Relaxed structures: amorphous SiO2/HfO2 with an oxide layer of 50% C and 50% Ga

Each slab has the added oxide between SiO2 below and HfO2 above. Learned potentials melted, quenched and relaxed it. DFT then relaxed only its middle, for up to 12 steps.

A slab (C4Ga4Hf24O110Si24), relaxed in r2SCAN:
166
Lattice="10.5 0 0 0 10.5 0 0 0 29" pbc="T T F"
O 6.674 5.241 5.032
O 9.338 4.465 5.173
O 5.724 2.921 5.277
O 8.583 6.984 5.262
O 5.652 0.36 5.406
O 0.932 2.723 5.549
O 3.814 4.537 5.487
O 0.122 8.522 5.504
O 7.84 9.416 5.5
O 1.144 0.239 5.747
Si 5.435 4.437 5.731
Si 8.158 5.497 5.662
O 5.369 8.294 5.652
O 3.397 1.702 5.84
O 3.029 6.829 5.868
Si 9.041 8.372 5.918
Si 5.002 1.686 6.022
Si 0.051 3.935 6.127
Si 6.322 9.556 6.066
Si 1.845 1.586 6.249
O 1.177 5.092 6.349
Si 2.759 5.348 6.45
O 2.973 9.179 6.394
Si 1.333 9.261 6.351
Si 4.019 7.942 6.484
O 5.596 4.886 7.293
O 8.157 5.403 7.289
O 9.838 3.473 7.521
O 8.956 8.503 7.54
O 5.412 1.902 7.568
O 6.14 9.698 7.684
O 1.737 1.59 7.869
O 4.577 7.365 7.921
O 0.969 8.95 7.907
O 3.217 5.222 8.033
Si 8.679 4.283 8.34
Si 4.744 5.787 8.346
O 9.903 0.354 8.602
Si 9.995 9.21 8.552
O 7.448 3.324 8.798
Si 6.116 2.411 8.961
Si 0.771 1.187 9.111
Si 6.027 9.967 9.255
O 6.4 0.984 9.659
O 5.514 5.979 9.726
O 9.325 4.583 9.794
O 4.571 9.509 9.763
O 0.552 2.559 9.939
O 9.672 8.407 9.948
O 7.194 9.126 9.958
O 1.509 0.172 10.143
O 5.307 3.285 10.102
O 2.788 7.58 10.605
Si 8.264 8.268 10.736
Si 3.864 8.714 11
O 2.138 4.535 11.139
Si 8.948 3.735 11.198
Si 5.87 6.525 11.22
O 7.477 6.94 11.202
Si 1.185 3.232 11.313
O 7.482 4.377 11.384
Ga 1.818 6.293 11.441
Si 5.971 3.816 11.525
O 8.526 2.145 11.559
Si 1.876 0.317 11.738
O 5.095 7.864 11.708
O 3.245 9.919 11.928
O 1.944 1.947 12.017
O 10.338 3.834 12.035
O 5.327 5.225 12.082
O 0.346 6.991 12.15
O 8.666 9.056 12.192
O 7.11 0.131 12.497
O 6.038 2.521 12.506
Si 7.47 1.78 12.749
O 0.754 10.158 12.676
C 7.628 9.545 12.936
Ga 0.154 8.519 13.019
O 2.883 6.402 13.397
O 7.226 8.903 13.893
O 8.097 3.807 13.989
C 3.311 5.577 14.117
O 7.883 1.639 14.335
O 10.114 8.265 14.737
O 3.81 1.669 14.784
O 3.747 4.766 14.802
C 8.027 2.932 14.856
C 4.263 0.646 15.093
Ga 8.339 8.193 15.378
O 4.706 10.114 15.395
O 7.966 6.573 15.956
O 8.027 3.034 16.104
Ga 0.784 8.062 16.218
O 1.974 6.699 16.316
O 1.8 9.517 16.439
O 7.962 9.584 16.38
O 9.969 7.853 17.617
O 4.063 1.228 17.896
O 1.558 1.321 17.921
O 6.812 1.259 17.893
O 4.118 4.542 17.896
O 9.432 4.592 17.936
Hf 8.268 6.334 17.853
O 1.624 4.519 17.956
Hf 2.877 6.224 17.96
O 3.824 8.173 18.019
Hf 2.796 10.077 17.997
O 9.306 1.225 18.056
Hf 8.049 2.956 18.224
Hf 7.98 10.139 18.201
O 6.926 4.879 18.265
Hf 2.731 2.89 18.365
O 6.99 7.739 18.56
Hf 0.22 1.152 19.44
Hf 5.435 1.175 19.416
Hf 0.225 4.653 19.438
O 1.482 6.591 19.398
O 1.335 9.747 19.366
Hf 5.384 4.536 19.46
Hf 0.137 8.116 19.529
Hf 5.277 8.279 19.457
O 6.501 9.96 19.617
O 6.592 2.882 19.722
O 1.356 2.896 19.857
O 4.063 2.907 19.935
O 9.339 2.952 19.915
O 4.407 6.37 19.859
O 9.357 6.428 19.889
O 9.325 9.82 19.866
O 4.03 9.973 19.906
O 0.002 1.159 21.588
O 5.25 1.151 21.583
O 5.245 4.654 21.578
O 10.496 4.668 21.584
O 5.252 8.149 21.586
O 0.004 8.173 21.595
O 2.721 1.157 21.78
O 7.971 1.158 21.784
O 2.715 4.657 21.771
O 7.968 4.663 21.778
O 2.722 8.16 21.783
O 7.974 8.162 21.79
Hf 3.832 2.908 22.06
Hf 9.081 2.913 22.064
Hf 3.835 6.406 22.061
Hf 9.086 6.412 22.074
Hf 3.837 9.908 22.067
Hf 9.09 9.912 22.078
Hf 1.248 1.161 23.172
Hf 6.497 1.155 23.171
Hf 1.248 4.661 23.168
Hf 6.493 4.656 23.166
Hf 1.253 8.162 23.178
Hf 6.499 8.155 23.174
O 5.196 2.907 23.537
O 10.447 2.92 23.538
O 5.2 6.4 23.54
O 10.455 6.416 23.548
O 5.202 9.904 23.544
O 2.391 2.912 23.59
O 7.638 2.909 23.59
O 2.397 6.407 23.589
O 7.643 6.405 23.599
O 2.397 9.912 23.595
O 7.643 9.909 23.601
O 10.453 9.92 23.559

A slab (C4Ga4Hf24O110Si24), relaxed in r2SCAN:
166
Lattice="10.5 0 0 0 10.5 0 0 0 29" pbc="T T F"
O 9.456 5.36 5.031
O 4.896 7.964 5.026
O 6.75 5.894 5.052
O 4.37 0.25 5.327
O 0.571 7.324 5.327
O 1.628 4.806 5.413
O 2.514 9.02 5.428
O 4.18 5.397 5.485
Si 5.356 6.507 5.646
O 6.089 2.103 5.793
O 3.513 2.834 5.772
Si 0.357 5.767 5.766
Si 4.083 9.208 5.751
O 0.042 10.028 5.781
Si 8.049 5.33 5.857
Si 1.043 8.726 5.987
Si 4.574 1.642 6.145
Si 3.06 4.377 6.085
O 7.927 3.803 6.366
O 8.487 1.21 6.563
Si 7.349 2.369 6.774
Si 9.803 0.37 6.985
O 8.207 6.273 7.178
O 5.62 6.753 7.228
O 4.476 9.098 7.332
O 0.142 5.611 7.387
O 1.114 8.47 7.58
O 4.504 1.344 7.75
O 0.369 1.413 7.689
O 2.906 4.525 7.709
O 9.441 9.755 8.114
Si 4.758 7.742 8.166
O 6.78 2.412 8.31
Si 9.351 6.058 8.292
O 3.315 7.041 8.332
Si 0.017 8.71 8.737
Si 5.178 2.584 8.773
O 4.971 4.252 8.808
Si 3.622 5.342 8.873
Si 0.734 0.998 9.245
O 9.756 7.372 9.187
O 9.081 4.892 9.373
O 2.154 1.635 9.614
O 5.592 7.692 9.562
O 0.791 9.889 9.641
O 10.047 1.775 10.062
O 4.629 2.154 10.251
O 3.11 5.372 10.386
O 7.77 3.099 10.741
Si 8.274 4.649 10.738
Si 3.223 1.552 10.834
O 7.27 5.884 10.897
Si 8.792 1.86 11.03
Si 6.255 7.198 10.974
O 8.193 0.404 11.236
O 3.584 10.498 11.178
O 7.124 8.489 11.418
O 10.11 8.775 11.569
Ga 3.392 6.473 11.801
O 2.612 8.117 11.797
O 5.151 6.795 12.041
O 2.508 2.186 12.139
O 9.372 4.598 12.05
Si 7.49 9.829 12.218
C 10.233 7.889 12.302
Si 3.084 9.528 12.342
O 9.468 2.361 12.482
C 9.909 3.587 12.706
O 6.265 0.183 12.833
O 10.344 6.995 13.03
O 1.879 10.192 13.282
O 2.547 5.746 13.351
O 0.326 3.717 13.515
O 8.376 9.349 13.499
Ga 1.535 1.659 13.589
O 4.172 9.474 13.606
Si 5.425 10.353 14.174
C 2.203 6.477 14.326
O 2.834 7.549 14.61
O 0.194 1.025 14.723
O 5.003 1.189 14.944
Ga 2.242 9.266 14.93
O 2.296 2.631 14.98
Si 7.915 9.102 15.047
O 1.218 6.094 15.078
O 6.318 9.366 15.134
O 0.456 8.889 15.494
O 8.469 7.714 15.614
Si 10.302 10.385 15.739
O 9.706 4.939 15.94
O 8.681 10.291 15.884
O 3.293 4.914 16.02
Hf 1.247 4.091 16.058
O 2.82 10.436 16.152
Hf 3.587 1.696 16.256
Hf 10.121 6.952 16.461
O 4.98 3.759 16.868
C 4.21 4.828 16.864
O 0.188 0.215 17.328
O 10.457 2.879 17.343
O 2.377 2.943 17.525
O 0.969 5.542 17.603
O 7.861 2.381 17.702
Hf 9.007 4.244 17.709
O 4.415 5.765 17.723
O 8.736 6.318 17.939
Ga 9.292 1.32 18.057
O 4.605 1.359 18.072
O 0.367 7.99 18.231
Hf 5.962 2.91 18.575
O 8.638 10.102 18.911
O 7.327 4.434 18.976
Hf 0.43 9.757 19.104
Hf 1.268 3.01 19.181
O 2.331 9.869 19.278
O 10.071 4.398 19.5
Hf 0.777 6.186 19.526
O 10.324 1.448 19.63
Hf 3.929 0.385 19.694
O 4.883 3.964 19.739
Hf 7.775 6.165 19.74
O 5.43 9.512 19.687
O 2.256 4.678 19.78
Hf 4.052 5.724 19.773
Hf 7.122 10.245 20.093
O 6.224 1.549 20.156
O 5.972 6.838 20.182
O 2.499 7.105 20.226
O 2.609 1.893 20.253
O 9.497 7.136 20.323
O 0.748 0.546 21.874
O 4.258 0.546 21.876
O 7.749 0.545 21.879
O 0.748 5.797 21.875
O 4.255 5.798 21.877
O 7.749 5.794 21.878
O 0.747 3.07 22.067
O 4.25 3.072 22.069
O 7.747 3.07 22.075
O 0.75 8.321 22.067
O 4.252 8.322 22.07
O 7.75 8.32 22.072
Hf 2.5 1.957 22.358
Hf 5.999 1.954 22.363
Hf 9.497 1.955 22.361
Hf 2.5 7.207 22.358
Hf 6.001 7.205 22.362
Hf 9.499 7.206 22.36
Hf 0.749 4.541 23.456
Hf 4.25 4.541 23.459
Hf 7.748 4.54 23.462
Hf 0.751 9.791 23.457
Hf 4.253 9.791 23.459
Hf 7.752 9.79 23.461
O 2.501 0.584 23.827
O 6 0.581 23.837
O 9.5 0.583 23.834
O 2.498 5.833 23.828
O 5.999 5.831 23.835
O 9.498 5.833 23.833
O 2.498 3.393 23.882
O 5.997 3.39 23.889
O 9.5 3.393 23.886
O 2.501 8.643 23.884
O 6.001 8.64 23.888
O 9.503 8.643 23.884

A slab (C4Ga4Hf24O110Si24), relaxed in r2SCAN:
166
Lattice="10.5 0 0 0 10.5 0 0 0 29" pbc="T T F"
O 3.771 7.743 5.047
O 9.585 5.311 5.15
O 9.933 0.17 5.325
O 9.465 2.635 5.273
O 1.26 6.575 5.324
O 5.697 9.625 5.327
O 1.648 9.165 5.425
O 7.476 1.032 5.688
Si 2.315 7.725 5.743
O 9.752 8.157 5.703
O 6.062 6.858 5.818
Si 5.131 8.196 5.834
Si 10.224 6.617 5.888
Si 9.016 1.282 6.041
O 4.958 1.707 6.024
Si 0.182 9.459 6.041
Si 9.757 3.975 6.079
Si 6.038 0.501 6.15
O 5.662 4.224 6.392
O 0.708 3.971 6.796
Si 4.71 3.021 6.962
O 3.136 3.356 6.99
Si 5.891 5.716 6.992
O 8.655 4.036 7.267
O 2.402 7.455 7.353
O 4.741 8.423 7.405
O 9.818 6.382 7.46
O 0.458 9.829 7.617
O 6.136 0.165 7.71
O 9.345 1.273 7.662
Si 1.774 3.389 7.861
O 4.539 5.926 7.884
O 7.151 5.95 7.981
Si 8.667 5.42 8.101
Si 3.788 7.325 8.16
O 1.317 1.88 8.292
Si 0.189 0.711 8.45
O 5.104 2.772 8.507
O 3.823 10.197 9.172
Si 5.466 10.435 9.18
O 1.917 4.144 9.309
O 9.074 5.193 9.644
O 3.662 7.617 9.719
O 10.345 0.634 10.008
Si 5.228 2.635 10.08
O 6.092 9.246 10.095
O 5.833 1.164 10.201
O 1.521 8.944 10.245
Si 3.136 9.1 10.172
O 3.699 2.556 10.557
Si 2.586 3.707 10.735
O 5.965 3.854 10.832
O 10.336 7.021 11.045
O 8.008 0.163 11.143
Si 9.476 5.649 11.147
Si 9.573 0.376 11.415
O 3.25 5.001 11.438
Si 0.626 8.335 11.492
Si 6.844 9.624 11.512
Ga 5.013 5.149 11.619
O 3.635 9.433 11.653
O 1.732 2.813 11.816
O 10.386 4.623 11.954
O 8.104 5.759 11.992
O 7.471 8.221 11.958
O 10.083 9.45 11.975
O 9.684 1.597 12.456
O 5.656 6.385 12.676
O 1.677 8.106 12.747
Ga 0.128 3.077 12.751
Si 7.217 6.862 12.752
O 6.035 10.168 12.811
O 1.735 0.198 13.045
Si 2.657 9.392 12.962
Ga 2.541 1.785 13.181
O 4.284 1.501 13.481
Si 4.968 0.1 13.941
O 3.774 9.457 14.137
O 1.264 2.774 14.327
O 7.641 7.044 14.288
O 8.776 3.244 14.497
C 8.568 2.15 14.835
O 8.374 1.075 15.229
O 3.385 6.809 15.242
O 5.691 0.17 15.397
C 4.365 7.403 15.386
O 5.36 7.987 15.556
O 3.887 2.85 15.738
Hf 7.534 7.059 16.219
O 1.941 0.708 16.297
Hf 1.754 2.835 16.273
O 9.177 6.101 16.601
O 6.104 5.778 16.709
C 4.343 2.465 16.839
O 1.863 4.69 16.818
Hf 6.497 0.163 17.17
O 5.54 2.201 17.168
O 7.609 9 17.162
C 1.972 10.383 17.261
O 3.004 9.743 17.592
O 0.317 2.337 17.778
O 3.431 2.354 17.8
O 0.815 10.171 17.909
O 7.938 1.4 18.012
O 4.011 7.322 18.053
O 0.684 7.413 18.063
Hf 2.301 6.139 18.152
Ga 9.723 0.831 18.392
Hf 9.59 6.05 18.499
O 7.575 6.815 18.51
Hf 5.562 5.994 18.558
O 5.787 9.761 18.88
O 3.765 4.915 18.971
O 8.996 4.228 19.148
O 6.128 4.226 19.331
O 0.871 5.13 19.252
O 9.3 9.77 19.35
Hf 7.568 2.856 19.536
Hf 7.568 8.56 19.47
Hf 3.909 8.797 19.532
Hf 4.218 3.093 19.625
Hf 0.509 3.26 19.611
Hf 0.705 8.757 19.622
O 2.365 7.309 20.042
O 5.806 1.878 20.106
O 9.452 1.903 20.081
O 2.316 2.432 20.077
O 5.751 7.443 20.091
O 9.403 7.374 20.095
O 2.329 9.837 20.065
O 0.583 3.245 21.715
O 4.089 3.244 21.709
O 7.587 3.245 21.712
O 0.588 8.496 21.725
O 4.09 8.496 21.725
O 7.592 8.499 21.727
O 0.588 0.718 21.913
O 4.088 0.717 21.912
O 7.588 0.717 21.919
O 0.59 5.97 21.913
O 4.089 5.97 21.908
O 7.588 5.972 21.914
Hf 2.338 1.834 22.195
Hf 5.838 1.833 22.197
Hf 9.337 1.835 22.201
Hf 2.34 7.087 22.206
Hf 5.839 7.088 22.205
Hf 9.339 7.088 22.207
Hf 0.588 4.498 23.299
Hf 4.088 4.497 23.294
Hf 7.586 4.497 23.297
Hf 7.588 9.749 23.312
Hf 0.588 9.752 23.308
Hf 4.087 9.751 23.309
O 2.338 0.401 23.73
O 5.835 0.398 23.733
O 9.339 0.4 23.734
O 2.339 3.205 23.665
O 5.837 3.203 23.666
O 9.334 3.205 23.672
O 2.34 5.646 23.727
O 5.836 5.644 23.726
O 9.338 5.645 23.727
O 2.338 8.458 23.679
O 5.84 8.455 23.681
O 9.341 8.457 23.682

A slab (C4Ga4Hf24O110Si24), relaxed in r2SCAN:
166
Lattice="10.5 0 0 0 10.5 0 0 0 29" pbc="T T F"
O 0.125 0.099 5.02
O 0.422 7.996 5.078
O 2.744 9.601 5.227
O 8.546 9.056 5.324
O 8.246 1.367 5.445
Si 1.164 9.407 5.486
O 7.656 3.997 5.629
O 8.871 6.288 5.588
Si 9.131 0.048 5.727
Si 9.46 7.758 5.808
O 4.395 0.877 6.177
O 6.388 6.367 6.164
O 4.925 8.612 6.242
Si 7.792 2.586 6.434
Si 7.702 5.45 6.363
Si 3.871 9.848 6.412
O 3.899 6.18 6.885
Si 5.206 7.167 6.925
O 3.931 3.467 6.988
O 6.352 2.299 7.088
O 1.158 9.436 7.098
Si 4.771 2.083 7.22
O 9.624 7.905 7.443
O 9.299 10.493 7.357
O 8.867 2.793 7.646
Si 3.706 4.853 7.82
Si 10.282 9.322 7.904
O 7.91 5.144 7.969
O 3.472 9.816 8
O 2.251 5.004 8.519
O 5.641 7.363 8.49
O 4.45 1.598 8.733
Si 8.786 3.986 8.757
O 10.231 4.671 8.89
O 4.858 4.921 8.98
Si 3.64 0.313 9.296
O 10.456 9.424 9.463
Si 1.07 5.201 9.565
Si 5.318 6.325 9.673
O 2.287 0.888 10.051
O 8.421 3.31 10.184
O 1.026 6.724 10.213
O 4.053 6.864 10.539
O 4.499 10.082 10.477
O 6.586 6.197 10.651
O 9.328 0.815 10.824
Si 10.012 9.824 10.942
O 1.254 4.541 11.075
Si 8.529 2.14 11.294
Si 1.827 0.829 11.634
O 9.212 8.587 11.579
O 7.044 1.648 11.705
Si 1.123 6.052 11.732
O 0.865 10.035 11.8
Si 3.872 7.033 12.135
Si 4.279 10.042 12.09
O 1.096 2.089 12.329
Si 6.628 5.962 12.263
O 3.147 0.599 12.512
O 6.931 4.409 12.471
O 10.279 6.329 12.551
O 2.446 6.415 12.596
O 3.816 8.58 12.55
O 9.156 2.693 12.778
O 5.145 6.341 12.855
Si 9.236 7.555 12.852
O 7.744 6.91 12.95
O 5.522 10.457 12.987
Si 6.883 0.767 13.06
O 8.033 10.248 13.361
Si 0.083 2.179 13.597
Ga 7.538 3.608 13.915
O 9.736 8.226 14.22
O 6.934 1.902 14.294
O 10.386 0.815 14.395
O 0.469 3.318 14.694
O 3.63 4.431 14.661
Ga 9.271 9.899 14.651
O 8.771 4.821 14.904
O 6.613 4.848 15.25
O 5.047 8.343 15.237
C 3.446 5.295 15.391
C 7.715 5.378 15.548
C 4.154 8.908 15.68
O 5.402 0.778 15.942
Ga 7.307 1.16 16.077
Ga 9.875 3.705 16.061
O 3.232 6.191 16.126
O 3.222 9.486 16.113
O 8.324 10.13 16.244
O 7.944 6.312 16.338
O 8.386 2.644 16.399
O 3.915 2.295 16.619
C 4.625 1.279 16.789
O 9.841 4.266 17.832
O 4.542 0.678 17.987
O 7.068 1.131 18.047
O 1.899 4.562 18.1
O 1.823 7.99 18.164
O 4.306 8.018 18.233
O 7.059 8.142 18.164
O 9.562 8.076 18.173
O 2.03 1.028 18.258
O 9.619 1.044 18.337
O 4.385 4.583 18.273
O 7.291 4.567 18.33
Hf 8.165 6.469 18.418
Hf 8.364 9.785 18.404
Hf 8.312 2.779 18.535
Hf 3.006 2.919 18.502
Hf 2.95 9.667 18.53
Hf 3.061 6.296 18.553
Hf 0.444 4.54 19.643
Hf 0.52 1.022 19.724
Hf 5.749 1.027 19.73
Hf 5.771 4.572 19.711
Hf 0.405 8 19.679
Hf 5.686 8.109 19.688
O 6.787 6.38 19.935
O 6.869 9.87 19.915
O 6.813 2.743 19.986
O 1.557 2.839 19.951
O 9.528 6.197 20.01
O 1.579 6.251 19.964
O 1.562 9.726 19.981
O 4.277 2.67 20.064
O 9.559 9.738 20.147
O 4.274 9.842 20.12
O 9.55 2.913 20.155
O 4.288 6.31 20.174
O 0.183 1.037 21.819
O 5.43 1.036 21.807
O 0.182 4.539 21.82
O 5.431 4.543 21.812
O 0.183 8.034 21.819
O 5.43 8.035 21.809
O 2.903 1.035 22.005
O 8.155 1.037 22.009
O 2.901 4.539 22
O 8.156 4.537 22.009
O 2.9 8.033 22.005
O 8.154 8.037 22.012
Hf 4.02 2.788 22.287
Hf 9.273 2.787 22.3
Hf 4.021 6.287 22.292
Hf 9.273 6.289 22.303
Hf 4.018 9.785 22.289
Hf 9.271 9.787 22.301
Hf 1.438 1.035 23.4
Hf 6.681 1.035 23.394
Hf 1.438 4.536 23.401
Hf 6.684 4.537 23.397
Hf 1.436 8.034 23.403
Hf 6.68 8.036 23.398
O 0.142 2.787 23.774
O 2.585 2.789 23.816
O 5.388 2.788 23.761
O 7.829 2.787 23.821
O 0.14 6.292 23.78
O 2.585 6.282 23.823
O 5.386 6.295 23.77
O 7.828 6.285 23.825
O 0.143 9.788 23.773
O 2.586 9.783 23.822
O 5.387 9.788 23.762
O 7.829 9.787 23.825

A slab (C4Ga4Hf24O110Si24), relaxed in r2SCAN:
166
Lattice="10.5 0 0 0 10.5 0 0 0 29" pbc="T T F"
O 7.008 1.477 5.071
O 7.602 4.289 5.104
O 7.91 9.407 5.157
O 3.692 1.853 5.271
O 8.846 6.849 5.33
O 3.615 4.779 5.372
O 2.352 7.379 5.447
O 5.194 10.15 5.475
O 0.074 8.82 5.68
Si 6.789 10.482 5.716
Si 7.038 2.917 5.841
O 2.514 9.981 5.773
Si 9.007 8.393 5.882
Si 3.836 0.393 6.025
Si 3.943 3.288 6.026
Si 7.943 5.652 5.976
Si 2.973 6.073 6.194
Si 1.629 8.667 6.168
O 6.534 6.389 6.289
O 5.534 3.272 6.382
O 1.665 5.462 6.945
O 8.116 2.613 7.007
O 4.109 6.675 7.2
O 2.869 3.189 7.256
O 8.678 5.124 7.341
O 6.96 10.434 7.336
O 8.649 8.45 7.481
O 3.984 0.674 7.631
O 0.127 3.354 7.559
Si 5.672 6.67 7.62
Si 1.584 4.051 7.724
O 1.655 8.47 7.794
Si 9.042 3.619 7.855
O 6.181 8.06 8.316
Si 7.398 9.168 8.257
O 5.913 5.393 8.588
Si 3.7 0.673 9.26
O 8.776 3.435 9.395
O 1.64 4.1 9.39
Si 1.685 8.753 9.367
O 2.549 10.079 9.608
O 7.928 9.526 9.706
O 0.14 8.947 9.801
O 3.043 2.028 9.906
O 5.079 0.38 10.024
Si 5.975 5.627 10.224
O 2.336 7.527 10.207
Si 9.313 9.451 10.54
Si 2.009 3.055 10.596
O 4.438 5.891 10.589
Si 8.352 4.145 10.755
O 6.738 4.321 10.813
O 9.56 0.479 10.938
O 9.074 5.6 10.947
O 6.863 6.854 10.914
Si 3.598 7.179 11.173
O 4.585 8.39 11.334
O 0.777 2.284 11.404
Ga 5.315 10.034 11.602
Si 8.306 6.844 11.653
O 9.016 8.284 11.662
O 8.895 3.13 11.839
O 2.684 3.899 11.81
Si 9.786 1.779 11.861
O 2.985 6.479 12.549
O 6.851 10.373 12.56
O 3.972 0.112 12.887
Si 3.217 4.924 12.906
O 6.48 2.412 13.033
O 9.106 1.227 13.268
O 4.767 4.614 13.261
O 8.386 6.337 13.262
Si 7.422 1.101 13.453
O 0.657 9.335 13.51
O 4.585 8.771 13.946
C 3.962 9.891 13.918
Si 5.535 3.355 13.978
O 2.226 4.571 14.286
C 8.354 6.932 14.44
O 4.279 2.48 14.557
O 7.547 7.904 14.63
C 0.295 9.533 14.583
O 3.268 10.273 14.959
O 7.306 0.961 15.066
O 6.474 3.848 15.201
C 1.535 5.155 15.204
Ga 5.75 8.115 15.217
O 9.187 6.523 15.319
O 1.554 6.392 15.461
O 10.414 9.727 15.677
O 5.309 6.522 15.915
Hf 3.437 1.497 15.99
O 0.731 4.463 15.973
Ga 6.909 2.353 16.149
O 1.54 1.942 16.365
O 5.745 9.482 16.365
Hf 10.474 6.312 17.037
O 5.278 2.028 17.072
Hf 10.499 2.704 17.406
O 8.15 2.582 17.515
O 1.078 7.99 17.552
Hf 4.896 6.122 17.721
O 9.055 7.828 17.746
O 3.498 0.388 17.755
O 3.731 4.362 17.796
O 3.703 7.871 17.802
O 9.807 0.85 17.862
O 9.635 4.611 17.851
Hf 10.294 9.443 18.029
Hf 5.062 9.451 18.128
O 6.281 4.755 18.418
Ga 5.228 3.111 18.553
O 6.069 7.556 18.63
O 1.294 5.923 18.793
O 1.358 2.685 18.931
O 6.793 10.014 19.005
Hf 8.025 1.113 19.218
Hf 8.077 4.243 19.201
Hf 2.373 7.807 19.214
Hf 2.485 4.424 19.341
O 1.296 9.744 19.338
Hf 2.51 0.871 19.376
Hf 7.831 7.959 19.352
O 6.662 2.524 19.609
O 3.827 2.599 19.777
O 9.268 2.665 19.846
O 3.7 6.139 19.789
O 8.657 6.144 19.819
O 9.152 9.588 19.757
O 3.791 9.622 19.869
O 2.646 0.894 21.448
O 7.896 0.876 21.447
O 2.646 4.388 21.441
O 7.896 4.377 21.442
O 2.646 7.896 21.444
O 7.896 7.88 21.445
O 5.175 0.885 21.64
O 10.425 0.887 21.643
O 5.175 4.385 21.637
O 10.425 4.384 21.643
O 5.175 7.888 21.639
O 10.423 7.889 21.644
Hf 4.06 2.635 21.926
Hf 9.311 2.634 21.928
Hf 4.063 6.136 21.922
Hf 9.313 6.133 21.928
Hf 4.059 9.637 21.93
Hf 9.309 9.636 21.931
Hf 1.396 0.889 23.034
Hf 6.644 0.88 23.031
Hf 1.401 4.387 23.029
Hf 6.648 4.379 23.027
Hf 1.398 7.89 23.031
Hf 6.646 7.88 23.03
O 2.693 2.643 23.403
O 7.94 2.628 23.399
O 2.696 6.14 23.395
O 7.945 6.124 23.4
O 2.691 9.641 23.404
O 7.94 9.625 23.405
O 0.25 2.639 23.459
O 5.499 2.633 23.454
O 0.255 6.139 23.454
O 5.502 6.133 23.451
O 0.248 9.642 23.46
O 5.498 9.633 23.457
